Relaxed point defects in SnPO4F (C2/c)

Each is one defect in a periodic cell, named by the atoms that it adds and removes. Nearby atoms may have rearranged, and its site needn't be the most stable one. Unless it was free, the lattice is the bulk crystal's, which may come from another functional.

O in place of one P atom (F10O41P9Sn10, charge +3), loosely relaxed in r2SCAN:
70
Lattice="6.8033 3.9579 6.6676 7.1545 3.9579 -6.6312 -3.3138 7.9158 -6.6585" pbc="T T T"
Sn 5.881 11.825 -9.858
O 2.197 9.6 -9.019
F 4.616 11.148 -8.415
P 4.645 6.609 -8.312
O 0.044 9.697 -7.656
O 7.127 9.741 -7.679
O 5.357 7.601 -7.397
Sn 0.168 7.926 -6.682
Sn 7.174 8 -6.68
Sn 3.693 11.884 -6.666
O 2.006 8.418 -6.05
O 5.546 12.452 -6.114
O 8.995 8.232 -5.91
O 0.327 6.184 -5.698
O 3.822 10.137 -5.713
O 5.67 5.791 -5.507
O 7 6.188 -5.534
F 6.171 8.77 -5.05
F 2.751 4.73 -5.048
P -0.702 5.325 -4.954
F -0.747 8.746 -4.985
P 9.733 9.191 -4.953
P 2.747 9.27 -5.03
P 6.274 13.259 -5.041
F 9.792 12.658 -4.937
O 5.904 3.765 -4.532
O 5.017 6.12 -4.413
O -1.759 6.255 -4.268
O 1.73 10.125 -4.268
O 8.658 10.07 -4.288
O 7.032 12.37 -4.084
O 3.475 8.327 -4.05
O 0.018 4.524 -3.876
O 10.456 8.352 -3.897
O 5.565 4.263 -3.498
Sn 1.844 3.958 -3.323
Sn 5.304 8.129 -3.327
Sn 8.82 11.814 -3.339
O 7.062 7.354 -2.911
O 3.779 3.435 -2.759
O 0.566 7.511 -2.74
O 10.644 11.32 -2.676
O 3.666 11.442 -2.63
O 8.872 5.721 -2.523
O 2.174 5.646 -2.306
O 12.487 9.659 -2.297
O 5.513 9.798 -2.314
P 7.749 6.533 -1.836
P 4.486 2.563 -1.652
P 1.141 6.577 -1.654
F 4.485 7.19 -1.696
F 7.884 11.073 -1.666
F 0.974 3.155 -1.647
F 11.414 7.173 -1.579
P 4.405 10.609 -1.595
O 6.759 5.632 -1.117
O 3.426 9.67 -0.883
O 8.39 7.503 -0.838
O 10.468 9.732 -0.759
O 5.17 3.495 -0.678
O 1.768 7.45 -0.596
O 5.099 11.518 -0.584
Sn 10.168 7.899 -0.171
Sn 3.588 7.894 0.057
O 5.39 8.335 0.767
O 3.622 6.076 0.929
O 10.617 6.293 0.907
F 6.105 4.779 1.644
O 8.538 6.191 2.359
Sn 5.177 3.988 3.31

O in place of one P atom (F10O41P9Sn10, charge -1), loosely relaxed in r2SCAN:
70
Lattice="6.8033 3.9579 6.6676 7.1545 3.9579 -6.6312 -3.3138 7.9158 -6.6585" pbc="T T T"
O 5.349 10.163 -10.902
Sn 5.539 11.917 -9.975
O 2.128 9.682 -9.025
F 4.521 11.139 -8.375
O 7.021 9.614 -7.558
O 0.067 9.691 -7.565
O 5.348 7.418 -7.284
O 8.783 11.39 -7.242
Sn 0.184 7.906 -6.677
Sn 7.166 7.843 -6.57
O 2.023 8.316 -5.987
O 5.5 12.265 -5.938
O 3.773 10.09 -5.782
O 0.292 6.17 -5.686
O 7.664 6.253 -5.437
F 2.712 4.697 -5.001
P -0.758 5.308 -4.975
F -0.671 8.699 -4.981
F 6.246 8.753 -4.967
P 2.727 9.26 -5.01
P 9.742 9.268 -4.976
O 6.378 5.236 -4.929
F 9.72 12.693 -4.949
P 6.222 13.17 -4.936
O 1.662 10.183 -4.397
O 8.686 10.126 -4.256
O 4.895 6.206 -4.234
O -0.044 4.425 -3.96
O 6.855 4.43 -4.032
O 10.434 8.356 -3.976
O 3.419 8.484 -3.911
O 6.934 12.289 -3.902
Sn 1.814 3.95 -3.33
Sn 5.302 7.879 -3.329
Sn 8.812 11.875 -3.297
O 3.652 3.497 -2.669
O 3.662 11.417 -2.683
O 0.17 7.465 -2.607
O 7.162 7.556 -2.557
O 10.65 11.475 -2.595
O 1.941 5.712 -2.381
O 8.9 5.749 -2.429
O 5.427 9.65 -2.383
F 11.292 7.011 -1.767
P 4.401 2.646 -1.657
F 0.917 3.145 -1.668
P 4.396 10.534 -1.675
P 0.899 6.547 -1.621
P 7.919 6.633 -1.622
F 4.391 7.124 -1.592
P 11.387 10.533 -1.631
F 7.907 11.049 -1.642
O 6.893 5.745 -0.892
O 3.351 9.679 -0.94
O 10.342 9.651 -0.947
O 5.133 3.566 -0.686
O 5.155 11.424 -0.686
O 8.736 7.432 -0.624
Sn 6.972 3.972 0.019
Sn 3.474 7.935 0.011
Sn 10.606 7.892 0.055
O 12.541 8.086 0.293
O 1.895 4.487 0.58
O 5.31 8.395 0.69
O 10.587 6.099 1.016
O 3.653 6.211 1.01
F 6.056 4.76 1.672
O 8.477 6.126 2.423
Sn 5.121 3.95 3.339
O 5.25 5.739 4.201

O in place of one P atom (F10O41P9Sn10, charge -3), loosely relaxed in r2SCAN:
70
Lattice="6.8033 3.9579 6.6676 7.1545 3.9579 -6.6312 -3.3138 7.9158 -6.6585" pbc="T T T"
Sn 5.398 11.832 -9.869
O 3.802 7.785 -9.186
O 2.031 9.791 -9.104
O 7.138 11.359 -9.053
F 4.359 11.055 -8.218
O 0.008 9.684 -7.603
O 5.362 7.47 -7.396
O 7.046 9.482 -7.415
O 8.754 11.35 -7.213
Sn 0.142 7.971 -6.578
Sn 6.994 7.665 -6.235
O 7.956 5.837 -5.954
O 5.496 12.34 -5.98
O 8.927 8.35 -5.862
O 1.969 8.428 -5.893
O 0.295 6.151 -5.73
O 3.776 10.108 -5.624
O 7.157 4.764 -5.514
F 2.917 4.667 -4.993
F 9.752 12.639 -5.009
P 6.276 13.213 -5.002
O 5.662 6.842 -4.899
P 9.776 9.183 -4.921
P 2.714 9.29 -4.86
F -0.559 8.621 -4.781
F 6.441 9.244 -4.827
O -1.78 6.113 -4.271
O 0.002 4.348 -4.083
O 7.1 4.717 -4.08
O 8.857 10.115 -4.106
O 1.732 10.177 -4.123
O 10.546 8.274 -4.006
O 6.998 12.279 -4.027
O 3.44 8.389 -3.873
Sn 5.412 8.05 -3.444
Sn 1.804 3.968 -3.298
Sn 8.816 11.927 -3.304
O 3.764 11.41 -2.661
O 3.632 3.662 -2.529
O 1.842 5.762 -2.418
O 7.087 7.495 -2.431
O 5.504 9.674 -2.29
O 8.64 5.551 -2.048
F 10.691 6.741 -2
F 4.399 7.115 -1.76
F 0.912 3.192 -1.686
P 11.344 10.651 -1.718
P 4.354 2.689 -1.611
P 4.43 10.53 -1.615
F 7.868 11.191 -1.613
P 0.801 6.469 -1.522
P 7.729 6.582 -1.416
O 10.257 9.76 -1.065
O 3.371 9.62 -0.96
O 12.342 8.07 -0.789
O 6.648 5.817 -0.616
O 5.147 11.376 -0.573
O 5.089 3.483 -0.544
O 8.531 7.457 -0.439
Sn 10.497 7.866 -0.202
Sn 3.489 7.829 -0.067
Sn 6.899 3.992 0.188
O 5.313 8.361 0.618
O 3.624 6.089 0.896
O 10.635 6.155 0.941
P 6.051 9.224 1.637
F 6.063 4.671 1.874
O 8.589 6.153 2.437
Sn 5.078 3.927 3.77
O 5.089 5.959 3.919

O in place of one P atom (F10O41P9Sn10, charge +2, atomic moments summing to 0.8 μB), loosely relaxed in r2SCAN:
70
Lattice="6.8033 3.9579 6.6676 7.1545 3.9579 -6.6312 -3.3138 7.9158 -6.6585" pbc="T T T"
O 5.371 10.161 -10.879
Sn 5.731 11.809 -9.862
O 2.119 9.637 -8.984
P 4.56 6.659 -8.348
F 4.607 11.108 -8.317
O 0.022 9.713 -7.553
O 7.082 9.766 -7.622
O 5.296 7.644 -7.435
Sn 7.13 7.986 -6.73
Sn 0.161 7.962 -6.62
O 5.643 4.357 -6.172
O 5.515 12.383 -6.065
O 2.014 8.402 -5.977
O 7.099 6.015 -5.904
O 8.927 8.281 -5.921
O 5.782 5.649 -5.842
O 0.306 6.195 -5.693
O 3.837 10.127 -5.657
F 2.832 4.797 -4.994
P -0.708 5.319 -4.954
F 6.187 8.615 -4.995
P 2.792 9.231 -4.976
P 9.685 9.213 -4.959
P 6.235 13.26 -5.039
F -0.769 8.757 -4.924
F 9.721 12.703 -4.938
O 8.636 10.087 -4.249
O 3.571 8.221 -4.08
O 1.827 10.061 -4.131
O 10.435 8.327 -3.964
O 6.956 12.372 -4.036
O 0.031 4.494 -3.913
O 6.517 3.935 -3.828
O 5.894 4.919 -3.452
Sn 1.877 3.972 -3.322
Sn 8.752 11.866 -3.319
Sn 5.322 8.259 -3.2
O 7.018 7.377 -2.802
O 3.699 3.49 -2.665
O 0.424 7.535 -2.702
O 10.601 11.409 -2.721
O 8.784 5.704 -2.498
O 3.623 11.576 -2.517
O 2.087 5.702 -2.319
O 12.395 9.701 -2.34
O 5.499 9.958 -2.298
F 0.928 3.168 -1.683
P 7.78 6.581 -1.724
F 11.317 7.127 -1.664
F 4.464 7.235 -1.663
P 4.404 2.62 -1.627
P 1.061 6.615 -1.647
F 7.85 11.109 -1.628
P 4.363 10.704 -1.525
O 6.808 5.732 -0.926
O 3.399 9.695 -0.899
O 10.362 9.777 -0.853
O 8.54 7.549 -0.836
O 5.152 3.513 -0.638
O 1.723 7.504 -0.616
O 5.063 11.542 -0.47
Sn 10.346 7.953 -0.075
Sn 6.974 3.966 0.041
Sn 3.53 7.937 0.083
O 5.364 8.356 0.747
O 3.566 6.116 0.929
O 10.588 6.232 0.892
F 6.067 4.76 1.691
O 8.502 6.224 2.32
Sn 5.133 3.985 3.337

O in place of one P atom (F10O41P9Sn10, charge -2, atomic moments summing to 0.9 μB), loosely relaxed in r2SCAN:
70
Lattice="6.8033 3.9579 6.6676 7.1545 3.9579 -6.6312 -3.3138 7.9158 -6.6585" pbc="T T T"
Sn 5.413 11.813 -9.88
O 3.77 7.772 -9.17
O 7.217 11.454 -9.151
O 1.991 9.771 -9.106
F 4.391 11.072 -8.238
O -0.002 9.647 -7.559
O 7.005 9.639 -7.489
O 5.327 7.478 -7.378
O 8.78 11.417 -7.257
Sn 0.191 7.908 -6.575
Sn 6.955 7.94 -6.34
O 5.476 12.389 -5.995
O 1.986 8.4 -5.867
O 7.797 5.69 -5.83
O 8.883 8.296 -5.849
O 0.319 6.106 -5.698
O 3.781 10.108 -5.645
O 7.034 4.701 -5.534
F 2.905 4.646 -4.968
F 9.771 12.608 -5.016
P 6.265 13.208 -4.977
O 5.948 6.957 -4.899
P 9.78 9.157 -4.945
P 2.753 9.271 -4.86
F 6.363 9.421 -4.888
F -0.625 8.623 -4.83
O -1.759 6.092 -4.241
O 6.983 4.403 -4.118
O 1.793 10.126 -4.062
O 8.873 10.086 -4.12
O -0.002 4.319 -4.026
O 6.981 12.226 -4.044
O 3.534 8.344 -3.934
Sn 5.486 8.15 -3.445
Sn 1.804 3.957 -3.266
Sn 8.803 11.913 -3.327
O 12.214 9.906 -2.69
O 3.776 11.47 -2.617
O 3.596 3.656 -2.456
O 1.858 5.774 -2.424
O 7.106 7.586 -2.39
O 5.54 9.759 -2.286
O 8.599 5.596 -2.21
F 10.667 6.764 -2.012
F 4.45 7.165 -1.785
P 11.311 10.642 -1.703
P 4.336 2.658 -1.578
F 0.854 3.27 -1.565
P 0.841 6.568 -1.588
P 4.443 10.568 -1.593
F 7.881 11.157 -1.619
P 7.724 6.58 -1.452
O 3.4 9.626 -0.966
O 10.246 9.75 -1.024
O 12.332 8.05 -0.774
O 6.638 5.779 -0.703
O 5.09 3.439 -0.517
O 5.144 11.383 -0.505
O 8.541 7.37 -0.421
Sn 10.487 7.839 -0.189
Sn 3.523 7.83 -0.083
Sn 6.888 3.996 0.187
O 5.328 8.325 0.658
O 3.585 6.043 0.811
O 10.635 6.16 0.996
P 6.067 9.191 1.671
F 6.062 4.668 1.878
O 8.591 6.125 2.511
O 3.421 4.28 2.561
Sn 5.08 3.916 3.776

O in place of one Sn atom (F10O41P10Sn9, charge -2), loosely relaxed in r2SCAN:
70
Lattice="6.8033 3.9579 6.6676 7.1545 3.9579 -6.6312 -3.3138 7.9158 -6.6585" pbc="T T T"
Sn 5.635 11.894 -9.944
O 2.168 9.658 -9.055
F 4.491 11.144 -8.406
O 6.856 9.783 -7.898
O 0.097 9.663 -7.631
O 5.139 7.253 -6.892
O 6.542 7.307 -6.778
Sn 0.152 7.942 -6.656
Sn 3.678 11.833 -6.648
O 7.115 6.166 -5.961
O 5.521 12.202 -5.977
O 5.412 4.333 -5.863
O 1.99 8.332 -5.938
O 7.324 13.921 -5.816
O 0.306 6.18 -5.734
O 3.746 10.084 -5.716
P 6.185 5.313 -4.995
F -0.736 8.798 -5.023
P 2.717 9.241 -4.951
P 9.795 9.232 -5.001
P 6.256 13.139 -5.018
F 2.741 4.704 -4.95
F 9.762 12.698 -4.938
F 6.169 8.965 -4.812
O -1.73 6.18 -4.251
O 8.738 10.127 -4.256
O 1.683 10.152 -4.271
O 5.221 6.189 -4.219
O -0.013 4.327 -4.117
O 7.158 4.564 -4.12
O 6.977 12.325 -3.95
O 3.442 8.402 -3.913
O 10.519 8.506 -3.814
Sn 5.364 8.031 -3.362
Sn 8.84 11.846 -3.315
Sn 1.774 3.909 -3.235
O 0.386 7.677 -2.808
O 3.724 3.492 -2.73
O 7.149 7.46 -2.608
O 3.669 11.437 -2.627
O 1.954 5.75 -2.494
O 10.671 11.48 -2.422
O 8.933 5.721 -2.284
O 5.428 9.698 -2.218
O 12.442 9.673 -2.189
F 1.055 2.796 -1.871
P 0.861 6.586 -1.755
P 4.428 2.628 -1.7
F 4.431 7.176 -1.697
P 7.858 6.582 -1.604
F 11.388 7.129 -1.601
P 4.366 10.573 -1.568
F 7.891 11.084 -1.638
P 11.322 10.449 -1.534
O 6.828 5.702 -0.883
O 10.245 9.578 -0.897
O 3.292 9.725 -0.874
O 5.16 3.513 -0.692
O 1.639 7.405 -0.68
O 8.561 7.468 -0.579
O 5.07 11.491 -0.568
Sn 3.448 7.891 -0.029
Sn 10.406 7.827 0.08
O 2.076 4.376 0.63
O 5.287 8.47 0.591
O 3.727 6.27 1.078
P 6.066 9.248 1.638
F 6.106 4.736 1.699
O 8.566 6.189 2.24
Sn 5.159 3.979 3.367

O in place of one Sn atom (F10O41P10Sn9, charge -4), loosely relaxed in r2SCAN:
70
Lattice="6.8033 3.9579 6.6676 7.1545 3.9579 -6.6312 -3.3138 7.9158 -6.6585" pbc="T T T"
Sn 5.424 11.885 -9.962
O 2.067 9.676 -9.077
F 4.631 11.057 -8.234
P 4.44 6.616 -8.109
O 7.01 9.6 -8.013
O 0.133 9.689 -7.466
O 4.889 7.424 -6.978
Sn 0.167 7.924 -6.627
Sn 3.689 11.871 -6.595
O 5.562 12.274 -6.011
O 5.504 4.436 -5.906
O 1.976 8.402 -5.888
O 0.379 6.183 -5.679
O 3.757 10.145 -5.628
O 7.425 6.031 -5.332
P 9.857 9.293 -5.069
F 9.732 12.727 -4.992
P 6.273 13.213 -5.016
F 2.737 4.655 -4.876
F -0.709 8.685 -4.944
F 6.227 8.928 -4.864
P 2.717 9.288 -4.893
P 6.289 5.25 -4.841
O 8.728 10.151 -4.394
O -1.665 6.121 -4.216
O 1.707 10.194 -4.174
O 5.217 6.063 -4.043
O 6.956 12.326 -3.964
O 3.443 8.4 -3.895
O 10.496 8.465 -3.921
O 6.819 4.144 -3.825
Sn 5.388 7.951 -3.445
Sn 8.811 11.839 -3.352
Sn 1.547 3.745 -2.946
O 1.935 5.856 -2.752
O 3.57 3.517 -2.56
O 0.158 7.702 -2.606
O 10.572 11.414 -2.576
O 3.647 11.454 -2.608
O 8.824 5.758 -2.403
O 7.12 7.606 -2.446
O 5.382 9.682 -2.327
O 12.362 9.746 -2.172
F 1.166 2.071 -1.996
P 0.979 6.631 -1.877
F 4.415 7.179 -1.691
P 4.393 2.642 -1.636
P 7.854 6.614 -1.575
F 11.363 7.124 -1.565
P 4.37 10.556 -1.613
F 7.842 11.099 -1.649
O 0.282 4.247 -1.407
O 10.15 9.525 -1.014
O 6.816 5.7 -0.888
O 3.288 9.714 -0.906
O 5.204 3.527 -0.69
O 1.702 7.36 -0.737
O 5.117 11.402 -0.577
O 8.636 7.352 -0.515
Sn 3.509 7.927 -0.033
Sn 10.452 7.948 0.171
O 2.269 4.541 0.418
O 5.345 8.553 0.504
O 10.686 6.074 0.9
O 3.823 6.375 1.147
P 6.122 9.222 1.63
F 6.098 4.763 1.736
O 8.561 6.221 2.232
O 6.786 8.172 2.466
Sn 5.118 4.074 3.463

O in place of one Sn atom (F10O41P10Sn9, charge -1, atomic moments summing to 0.9 μB), loosely relaxed in r2SCAN:
70
Lattice="6.8033 3.9579 6.6676 7.1545 3.9579 -6.6312 -3.3138 7.9158 -6.6585" pbc="T T T"
Sn 5.529 11.886 -9.969
O 2.186 9.692 -9.041
F 4.561 11.068 -8.352
O 0.103 9.692 -7.621
O 7.168 9.668 -7.484
O 5.123 7.187 -6.911
O 6.549 7.17 -6.863
Sn 0.171 7.958 -6.664
Sn 3.686 11.835 -6.634
O 2.02 8.342 -5.976
O 5.538 12.226 -6.002
O 5.382 4.389 -5.939
O 7.092 6.217 -5.863
O 7.339 13.948 -5.805
O 0.333 6.212 -5.709
O 3.767 10.098 -5.678
P 9.742 9.294 -5.05
F 2.726 4.713 -4.965
P -0.696 5.319 -4.998
P 6.118 5.314 -4.988
F -0.703 8.76 -4.97
P 2.731 9.228 -4.956
P 6.265 13.155 -5.029
F 6.176 8.878 -4.865
F 9.794 12.703 -4.922
O -1.766 6.191 -4.302
O 1.672 10.107 -4.266
O 5.154 6.159 -4.186
O 8.758 10.144 -4.209
O 7.07 4.529 -4.117
O 10.461 8.342 -4.065
O 0.014 4.438 -3.994
O 6.982 12.332 -3.963
O 3.433 8.371 -3.917
Sn 5.358 8.029 -3.373
Sn 8.834 11.892 -3.304
Sn 1.822 3.9 -3.245
O 3.755 3.518 -2.726
O 0.177 7.415 -2.624
O 7.15 7.456 -2.631
O 3.625 11.459 -2.628
O 2.03 5.736 -2.425
O 10.645 11.518 -2.406
O 8.928 5.705 -2.331
O 5.414 9.725 -2.266
O 12.343 9.665 -2.296
F 1.088 2.832 -1.859
P 4.442 2.653 -1.683
F 11.328 7.129 -1.658
F 4.465 7.205 -1.67
F 7.883 11.102 -1.653
P 1.011 6.568 -1.64
P 7.847 6.56 -1.636
P 11.27 10.437 -1.558
P 4.377 10.618 -1.595
O 10.178 9.556 -0.963
O 6.816 5.656 -0.949
O 3.343 9.777 -0.829
O 5.16 3.525 -0.658
O 1.746 7.536 -0.716
O 8.538 7.416 -0.58
O 5.106 11.54 -0.617
Sn 10.376 7.827 0.049
Sn 3.553 7.963 0.001
O 1.873 4.575 0.499
O 5.396 8.414 0.636
O 3.702 6.278 1.041
F 6.09 4.746 1.692
O 8.563 6.194 2.234
Sn 5.11 3.957 3.317

O in place of one Sn atom (F10O41P10Sn9, charge -3, atomic moments summing to 0.9 μB), loosely relaxed in r2SCAN:
70
Lattice="6.8033 3.9579 6.6676 7.1545 3.9579 -6.6312 -3.3138 7.9158 -6.6585" pbc="T T T"
Sn 5.252 12.034 -10.144
O 2.058 9.6 -9.061
F 4.693 11.094 -8.287
P 4.472 6.612 -8.183
O 7.437 8.403 -7.798
O 7.134 9.704 -7.616
O 0.095 9.682 -7.512
O 5.015 7.484 -7.143
Sn 3.713 11.844 -6.665
Sn 0.223 7.921 -6.639
O 2.059 8.392 -5.969
O 5.561 12.289 -6.034
O 5.487 4.394 -5.849
O 0.38 6.169 -5.683
O 3.823 10.137 -5.652
P 9.807 9.248 -5.133
P -0.719 5.336 -5.001
F 9.714 12.701 -5.004
P 6.252 13.214 -5.028
F 2.722 4.662 -4.864
O 7.613 5.452 -4.939
F -0.485 8.691 -4.912
F 6.282 8.814 -4.905
P 2.771 9.274 -4.947
P 6.179 5.025 -4.632
O 8.696 10.126 -4.459
O -1.778 6.254 -4.36
O 1.747 10.164 -4.224
O 5.246 6.117 -4.1
O -0.088 4.416 -3.972
O 10.481 8.436 -3.995
O 6.925 12.333 -3.968
O 3.473 8.378 -3.933
O 6.462 3.97 -3.524
Sn 5.4 7.99 -3.42
Sn 8.777 11.797 -3.377
Sn 1.663 3.835 -3.095
O 1.907 5.853 -2.657
O 0.019 7.577 -2.667
O 10.555 11.344 -2.66
O 3.618 3.513 -2.598
O 3.652 11.491 -2.604
O 7.133 7.597 -2.471
O 8.834 5.749 -2.348
O 5.406 9.724 -2.346
O 12.356 9.701 -2.242
F 1.066 2.37 -1.973
P 0.97 6.744 -1.871
P 4.404 2.609 -1.655
F 4.423 7.21 -1.699
F 7.845 11.047 -1.668
P 7.844 6.623 -1.56
F 11.363 7.136 -1.596
P 4.401 10.605 -1.619
O 10.192 9.571 -0.959
O 6.802 5.722 -0.871
O 3.353 9.756 -0.872
O 1.701 7.563 -0.826
O 5.207 3.479 -0.692
O 5.162 11.458 -0.604
O 8.618 7.396 -0.513
Sn 3.538 7.959 -0.026
Sn 10.451 7.94 0.13
O 2.169 4.458 0.389
O 5.384 8.46 0.6
O 10.667 6.098 0.912
O 3.759 6.303 1.013
F 6.106 4.73 1.684
O 8.526 6.223 2.22
Sn 5.118 4.041 3.385

O in place of one Sn atom (F10O41P10Sn9, charge +1, atomic moments summing to 0.9 μB), loosely relaxed in r2SCAN:
70
Lattice="6.8033 3.9579 6.6676 7.1545 3.9579 -6.6312 -3.3138 7.9158 -6.6585" pbc="T T T"
Sn 5.554 11.788 -9.867
O 2.127 9.717 -8.996
O 6.979 10.891 -8.707
F 4.355 11.059 -8.407
O 0.054 9.726 -7.547
O 5.117 7.048 -6.904
O 6.518 7.098 -6.905
O 7.827 9.561 -6.787
Sn 0.2 7.965 -6.635
O 5.523 12.244 -6.085
O 5.401 4.406 -5.994
O 7.068 6.304 -5.961
O 2.073 8.344 -6.014
O 7.341 13.95 -5.815
O 0.371 6.203 -5.702
O 3.79 10.134 -5.673
P 9.765 9.395 -5.066
P 6.247 13.135 -5.079
F 2.76 4.698 -4.975
P 6.082 5.244 -4.95
P -0.665 5.314 -5.006
P 2.776 9.219 -4.979
F 6.206 8.751 -4.922
F 9.775 12.708 -4.92
F -0.561 8.644 -4.802
O -1.745 6.177 -4.31
O 1.699 10.059 -4.258
O 7.179 4.557 -4.233
O 5.197 6.155 -4.18
O 8.817 10.149 -4.153
O 0.026 4.427 -3.994
O 3.485 8.344 -3.96
O 6.956 12.276 -4.035
Sn 1.816 3.853 -3.291
Sn 5.386 8.072 -3.339
Sn 8.777 11.959 -3.296
O 3.708 3.52 -2.698
O 7.193 7.428 -2.699
O 3.618 11.564 -2.625
O 1.997 5.667 -2.361
O 12.229 9.682 -2.432
O 10.6 11.589 -2.381
O 8.938 5.642 -2.312
O 5.404 9.802 -2.298
F 1.011 2.9 -1.838
P 7.845 6.534 -1.663
F 11.278 7.178 -1.728
F 4.494 7.258 -1.668
F 7.866 11.122 -1.666
P 4.388 2.676 -1.631
P 11.18 10.423 -1.649
P 4.391 10.719 -1.611
P 1.124 6.497 -1.46
O 6.781 5.67 -0.988
O 10.135 9.565 -0.979
O 1.84 7.706 -0.905
O 3.355 9.903 -0.817
O 5.092 3.568 -0.616
O 8.529 7.404 -0.612
O 5.136 11.62 -0.626
Sn 6.949 3.949 0.016
Sn 10.355 7.808 0.018
Sn 3.585 8.104 -0.024
O 1.749 4.741 0.369
O 5.43 8.409 0.626
O 3.648 6.337 0.918
F 6.059 4.795 1.677
O 8.545 6.156 2.217
O 3.302 4.299 2.288
Sn 5.105 3.925 3.246

P in place of one F atom (F9O40P11Sn10, charge +2), loosely relaxed in r2SCAN:
70
Lattice="6.8033 3.9579 6.6676 7.1545 3.9579 -6.6312 -3.3138 7.9158 -6.6585" pbc="T T T"
Sn 5.5 11.918 -9.988
O 2.208 9.749 -9.031
P 4.605 6.675 -8.31
F 4.606 11.135 -8.244
O 0.087 9.643 -7.618
O 7.115 9.823 -7.487
O 5.326 7.632 -7.339
Sn 0.248 7.877 -6.692
Sn 7.179 7.981 -6.691
O 5.525 4.361 -6.107
O 2.067 8.474 -6.069
O 8.96 8.34 -5.896
O 0.347 6.17 -5.667
O 5.448 12.119 -5.746
O 7.063 6.335 -5.549
O 3.968 9.852 -5.223
F -0.758 8.687 -5.08
F 9.807 12.719 -5.085
F 2.721 4.73 -5.005
P 6.157 5.208 -5.001
P 6.227 13.225 -4.978
P -0.7 5.297 -4.943
P 9.675 9.257 -4.905
P 2.577 9.044 -4.767
P 5.494 9.529 -4.573
O 8.636 10.194 -4.269
O 4.996 5.814 -4.194
O -1.748 6.165 -4.238
O 1.67 10.121 -4.222
O 6.99 4.322 -4.09
O 7.102 12.504 -3.978
O 0.02 4.408 -3.939
O 2.964 7.974 -3.789
O 10.34 8.377 -3.847
Sn 8.909 11.971 -3.352
Sn 1.875 3.978 -3.298
Sn 4.946 7.528 -3.217
O 5.554 10.462 -3.239
O 10.718 11.488 -2.701
O 6.905 7.482 -2.597
O 0.185 7.571 -2.646
O 3.714 3.591 -2.544
O 1.951 5.753 -2.386
O 8.808 5.798 -2.443
O 3.433 11.405 -2.402
O 12.435 9.719 -2.329
P 4.589 10.581 -1.966
P 0.972 6.694 -1.677
P 7.828 6.695 -1.67
F 11.3 7.089 -1.651
F 7.989 11.113 -1.695
P 4.453 2.63 -1.618
F 0.953 3.163 -1.632
O 4.198 9.127 -1.623
F 4.383 6.614 -1.507
O 10.374 9.809 -0.871
O 6.921 5.833 -0.764
O 1.79 7.629 -0.767
O 8.603 7.691 -0.823
O 5.317 11.236 -0.839
O 5.202 3.424 -0.512
Sn 6.993 4.045 0.022
Sn 3.621 7.813 -0.002
Sn 10.418 7.982 -0.035
O 10.41 6.124 0.732
O 5.38 8.361 0.707
O 3.623 6.104 1.029
F 6.091 4.651 1.748
O 8.514 6.179 2.411
Sn 5.03 3.999 3.38

P in place of one F atom (F9O40P11Sn10, charge +4), loosely relaxed in r2SCAN:
70
Lattice="6.8033 3.9579 6.6676 7.1545 3.9579 -6.6312 -3.3138 7.9158 -6.6585" pbc="T T T"
Sn 5.465 11.88 -10.012
O 2.035 9.756 -9.054
O 7.116 11.176 -9.05
P 4.75 6.675 -8.285
F 4.498 11.182 -8.295
P 7.735 10.483 -7.89
O -0.006 9.668 -7.544
O 5.635 7.603 -7.388
O 8.739 11.308 -7.167
Sn 7.56 7.489 -6.905
O 6.62 10.009 -6.775
Sn 0.204 7.877 -6.659
O 2.144 8.397 -6.128
O 4.001 10.171 -5.948
O 5.477 12.021 -5.856
O 5.492 4.244 -5.839
O 8.94 8.239 -5.758
O 7.376 5.916 -5.749
O 0.356 6.137 -5.69
P 5.686 10.39 -5.505
P 2.855 9.231 -5.102
F 2.73 4.685 -4.965
P 6.243 5.228 -4.959
P 6.337 13.193 -5.016
F -0.571 8.673 -4.913
P 9.75 9.207 -4.878
F 9.74 12.693 -4.925
O 1.913 10.22 -4.465
O 5.242 6.275 -4.421
O -1.794 6.178 -4.337
O 8.735 10.125 -4.176
O 3.704 8.445 -4.15
O 7.086 12.312 -4.056
O -0.068 4.374 -4
O 10.532 8.358 -3.887
O 6.9 4.472 -3.809
Sn 1.712 3.848 -3.403
Sn 8.93 11.89 -3.226
Sn 5.313 7.777 -3.13
O 7.266 7.447 -2.867
O 3.766 11.338 -2.704
O 3.509 3.565 -2.622
O 10.781 11.558 -2.556
O 9.025 5.694 -2.348
O 5.5 9.559 -2.296
F 1.033 2.581 -1.905
P 8.035 6.701 -1.765
P 4.279 2.645 -1.659
F 4.231 6.954 -1.657
F 7.918 11.081 -1.658
O 1.1 5.091 -1.636
F 11.498 7.16 -1.642
P 4.427 10.466 -1.628
O 3.344 9.581 -0.98
O 6.95 5.969 -0.907
O 8.743 7.708 -0.88
O 10.569 9.841 -0.757
O 4.964 3.594 -0.653
O 5.145 11.35 -0.615
Sn 6.753 4.182 -0.174
Sn 10.519 7.974 -0.03
Sn 3.471 7.891 0.08
O 5.345 8.356 0.618
O 10.491 6.03 0.652
O 3.59 6.084 0.924
F 6.158 4.792 1.634
P 6.053 9.25 1.632
O 8.525 6.087 2.228
Sn 5.245 3.98 3.341
O 5.365 5.76 4.254
